Relaxed structures from a DFT study of interstitial Cl in amorphous In-Ga-Zn oxide (In:Ga:Zn = 1:2:1)

They can include metastable forms and reference structures, such as a clean host or a free molecule. Learned potentials proposed many of the starting structures, and made any amorphous part.

A periodic cell (ClGa36In18O99Zn18, charge -1), relaxed in r2SCAN:
172
Lattice="12.9293 0 0 0 12.9293 0 0 0 12.9293" pbc="T T T"
Zn 5.096 2.272 0.036
O 7.398 6.46 0.164
O 6.177 11.242 0.161
Zn 12.581 7.527 0.345
In 5.673 5.403 0.475
In 9.378 5.919 0.507
Ga 4.77 12.472 0.474
O 4.467 7.405 0.612
Ga 2.429 10.853 0.596
O 0.945 4.02 0.719
In 5.248 9.377 0.731
Ga 7.884 11.924 0.701
O 0.649 0.666 1.05
O 11.555 9.124 0.954
O 3.685 4.727 1.092
Ga 11.99 1.573 1.279
O 9.347 7.924 1.339
O 10.295 0.96 1.443
O 5.104 0.999 1.536
In 2.725 6.649 1.512
O 1.12 7.827 1.477
O 4.022 11.001 1.613
O 1.169 10.859 1.898
O 9.148 4.999 2.404
O 7.555 2.352 2.495
O 6.069 4.911 2.495
Zn 7.859 8.222 2.5
O 6.098 8.865 2.527
Ga 10.573 8.88 2.546
Ga 0.773 12.545 2.539
O 7.797 12.455 2.498
Ga 0.909 3.631 2.575
Zn 0.586 9.183 2.706
O 12.339 2.562 2.79
Zn 9.108 1.234 2.905
Ga 7.637 4.101 3.02
Ga 6.175 1.156 3.081
O 9.04 9.798 3.051
O 2.479 2.876 3.213
In 4.152 4.301 3.232
O 11.154 7.246 3.415
O 0.547 5.145 3.51
O 3.359 6.28 3.524
Zn 3.634 11.491 3.467
O 12.18 12.841 3.48
Ga 9.798 6.053 3.761
O 11.852 9.675 3.767
O 2.133 12.828 3.755
O 4.947 2.477 3.894
Ga 8.322 11.24 3.854
O 4.69 0.025 4.101
Ga 3.312 1.427 4.126
O 8.409 7.191 4.097
Ga 5.664 9.349 4.245
O 1.031 8.204 4.429
O 3.892 9.832 4.403
Ga 11.81 1.616 4.467
O 9.981 1.814 4.547
O 6.686 10.81 4.64
O 6.995 1.049 4.824
O 7.659 4.177 4.906
Ga 12.082 7.99 4.877
In 11.597 11.397 4.94
O 9.571 12.004 4.933
Zn 12.164 4.717 4.956
In 1.7 6.154 4.951
O 10.292 4.896 5.071
Zn 4.739 6.613 5.155
O 6.089 7.915 5.328
O 12.696 2.955 5.422
O 4.638 4.687 5.381
In 6.041 3.042 5.644
In 2.372 9.268 5.666
Zn 1.263 12.707 5.716
Ga 7.92 7.641 5.771
O 0.855 10.785 5.754
In 5.91 12.41 5.806
O 2.461 1.44 5.92
O 12.661 6.42 5.896
O 12.313 0.463 5.981
In 8.747 0.906 6.013
Ga 8.907 4.545 6.247
O 3.103 7.233 6.226
O 1.967 4.484 6.279
O 11.032 8.441 6.342
Ga 1.243 2.845 6.466
O 8.66 6.33 6.837
O 8.108 9.096 6.891
O 4.871 1.769 7.015
O 4.284 11.918 6.982
O 7.646 12.308 6.951
Zn 3.613 4.966 7.076
O 11.399 11.273 7.057
O 7.479 2.547 7.171
Ga 3.46 0.579 7.442
Ga 11.4 0.137 7.587
O 9.929 1.207 7.746
Cl 6.176 5.393 7.681
In 10.045 9.774 7.65
In 12.137 7.236 7.788
O 2.443 9.491 7.769
O 1.694 12.53 7.768
O 9.478 4.247 8.005
O 4.895 8.477 8.016
In 0.6 10.666 7.961
O 0.904 2.472 8.243
Ga 3.132 7.639 8.195
Ga 6.711 8.741 8.158
Zn 4.352 10.398 8.188
Ga 6.13 2.1 8.37
O 1.136 7.09 8.499
Ga 8.861 6.087 8.714
O 12.012 9.261 8.682
Ga 7.614 11.849 8.712
O 3.437 5.806 8.797
O 6.402 10.438 8.826
Ga 9.664 2.658 8.91
O 9.376 11.154 9.04
O 6.411 0.452 9.112
Ga 1.151 0.811 9.102
O 10.623 6.664 9.139
O 12.325 12.92 9.147
O 7.805 7.726 9.223
O 3.123 1.039 9.31
O 5.247 3.139 9.637
Zn 0.104 3.525 9.681
Zn 5.086 5.088 9.651
O 11.269 2.599 9.825
O 4.047 10.899 10.137
Zn 3.437 2.771 10.248
In 1.55 6.113 10.247
O 3.075 8.047 10.215
O 1.002 10.445 10.208
O 8.35 2.411 10.323
O 8.061 5.394 10.284
Ga 12.38 9.45 10.492
O 1.968 4.005 10.631
O 12.512 5.152 10.618
Zn 3.823 12.728 10.625
Ga 11.81 1.058 10.735
Ga 2.655 9.795 10.666
O 7.672 11.753 10.725
Zn 6.083 10.501 10.819
O 0.75 1.202 10.905
Ga 11.207 6.595 10.944
In 7.045 0.807 11.025
Ga 9.572 11.421 10.973
O 5.329 6.106 11.238
In 7.341 7.261 11.187
O 12.667 7.797 11.245
O 10.297 0.204 11.321
Ga 7.807 3.935 11.325
O 10.893 10.114 11.283
Ga 4.066 7.393 11.666
O 9.633 7.555 11.658
O 5.805 8.777 11.653
O 5.139 0.573 11.793
O 2.496 6.165 12.151
O 3.246 2.52 12.32
O 6.3 3.621 12.361
Zn 1.838 1.147 12.527
O 11.712 2.356 12.52
Zn 12.27 4.232 12.458
O 2.952 9.486 12.471
In 9.585 1.872 12.631
O 9.189 3.932 12.551
Ga 2.456 4.225 12.558
O 2.94 12.392 12.587
Ga 10.041 9.106 12.741
O 8.999 10.703 12.803
O 7.875 0.71 12.893
O 11.411 5.944 12.858

A periodic cell (ClGa36In18O99Zn18, charge -1), relaxed in HSE06:
172
Lattice="12.9293 0 0 0 12.9293 0 0 0 12.9293" pbc="T T T"
Zn 5.092 2.269 0.025
O 7.405 6.432 0.15
O 6.189 11.246 0.17
Zn 12.583 7.537 0.337
In 5.677 5.398 0.469
In 9.378 5.916 0.513
Ga 4.788 12.475 0.476
O 4.463 7.421 0.607
Ga 2.445 10.861 0.598
O 0.952 4.036 0.732
In 5.268 9.38 0.732
Ga 7.901 11.926 0.69
O 0.64 0.651 1.047
O 11.545 9.122 0.961
O 3.689 4.744 1.086
Ga 12 1.583 1.273
O 9.344 7.917 1.338
O 10.305 0.989 1.437
O 5.12 0.998 1.535
In 2.738 6.656 1.508
O 1.116 7.797 1.49
O 4.038 10.997 1.607
O 1.191 10.856 1.904
O 9.134 5.009 2.409
O 7.545 2.354 2.514
O 6.061 4.899 2.483
Zn 7.867 8.214 2.522
O 6.102 8.867 2.523
Ga 10.571 8.869 2.55
O 7.846 12.435 2.484
Ga 0.766 12.537 2.537
Ga 0.909 3.64 2.588
Zn 0.585 9.175 2.703
O 12.363 2.542 2.796
Zn 9.098 1.22 2.893
Ga 7.629 4.103 3.025
Ga 6.151 1.189 3.095
O 9.047 9.777 3.075
O 2.485 2.891 3.214
In 4.152 4.311 3.234
O 11.144 7.248 3.435
O 0.53 5.133 3.539
O 3.339 6.271 3.517
Zn 3.632 11.5 3.46
O 12.18 12.825 3.484
O 2.124 12.836 3.748
Ga 9.794 6.05 3.768
O 11.851 9.67 3.775
Ga 8.329 11.231 3.848
O 4.934 2.488 3.909
O 4.675 0.04 4.105
Ga 3.297 1.434 4.132
O 8.406 7.18 4.115
Ga 5.66 9.353 4.237
O 1.026 8.202 4.439
O 3.892 9.843 4.412
Ga 11.804 1.608 4.466
O 9.976 1.784 4.544
O 6.682 10.815 4.622
O 6.982 1.041 4.823
O 7.649 4.169 4.909
Ga 12.08 7.991 4.889
In 11.584 11.395 4.932
O 9.564 11.985 4.944
Zn 12.154 4.715 4.995
In 1.689 6.153 4.951
O 10.277 4.894 5.077
Zn 4.73 6.621 5.163
O 6.089 7.921 5.314
O 12.679 2.944 5.439
O 4.64 4.694 5.374
In 6.029 3.048 5.653
In 2.372 9.26 5.66
Zn 1.256 12.699 5.714
Ga 7.91 7.639 5.781
O 0.864 10.772 5.767
In 5.909 12.401 5.789
O 2.452 1.441 5.92
O 12.661 6.427 5.915
O 12.312 0.455 5.971
In 8.734 0.9 6.006
Ga 8.891 4.551 6.249
O 3.092 7.231 6.222
O 1.961 4.479 6.268
O 11.04 8.439 6.36
Ga 1.235 2.845 6.465
O 8.638 6.326 6.848
O 8.115 9.084 6.905
O 7.629 12.318 6.948
O 4.847 1.802 7.028
O 11.396 11.275 7.042
O 4.305 11.938 6.99
Zn 3.601 4.965 7.071
O 7.459 2.542 7.165
Ga 3.461 0.587 7.44
Ga 11.395 0.136 7.569
In 10.053 9.785 7.639
O 9.925 1.208 7.729
Cl 6.162 5.385 7.669
In 12.143 7.247 7.801
O 2.451 9.485 7.754
O 1.694 12.528 7.765
O 9.461 4.24 8.001
O 4.904 8.481 8.001
In 0.619 10.659 7.952
O 0.912 2.477 8.244
Ga 3.14 7.646 8.196
Ga 6.716 8.739 8.168
Zn 4.359 10.403 8.188
Ga 6.117 2.105 8.373
O 1.131 7.096 8.521
Ga 8.864 6.083 8.721
O 12.022 9.277 8.674
Ga 7.611 11.849 8.705
O 3.434 5.815 8.793
O 6.409 10.435 8.831
Ga 9.657 2.652 8.901
O 9.369 11.143 9.03
O 12.32 0.007 9.125
O 6.428 0.464 9.117
Ga 1.149 0.813 9.09
O 10.629 6.656 9.138
O 7.787 7.708 9.233
O 3.118 1.027 9.309
O 5.231 3.147 9.631
Zn 5.087 5.098 9.65
Zn 0.091 3.528 9.679
O 11.262 2.595 9.816
O 4.051 10.897 10.139
In 1.567 6.095 10.237
O 3.096 8.057 10.216
O 1.01 10.439 10.191
O 8.351 2.413 10.323
Zn 3.429 2.761 10.25
O 8.064 5.388 10.287
Ga 12.382 9.461 10.484
O 1.968 4.006 10.638
O 12.523 5.164 10.62
Zn 3.839 12.727 10.626
Ga 11.811 1.053 10.712
Ga 2.658 9.796 10.665
O 7.684 11.756 10.717
Zn 6.098 10.494 10.819
O 0.745 1.184 10.894
Ga 11.208 6.605 10.946
In 7.063 0.801 11.023
Ga 9.58 11.422 10.964
O 5.332 6.115 11.242
In 7.345 7.251 11.192
O 12.648 7.816 11.249
O 10.309 0.204 11.314
Ga 7.813 3.933 11.334
O 10.9 10.123 11.28
Ga 4.064 7.389 11.668
O 9.631 7.565 11.656
O 5.834 8.78 11.673
O 5.161 0.572 11.792
O 2.502 6.165 12.137
O 3.236 2.522 12.324
O 6.298 3.626 12.358
Zn 1.831 1.135 12.522
O 11.722 2.368 12.521
Zn 12.277 4.248 12.464
O 2.933 9.495 12.467
In 9.605 1.874 12.623
O 9.186 3.922 12.561
Ga 2.456 4.228 12.563
O 2.959 12.398 12.597
Ga 10.043 9.108 12.737
O 11.395 5.95 12.849
O 9.006 10.702 12.791
O 7.904 0.707 12.875
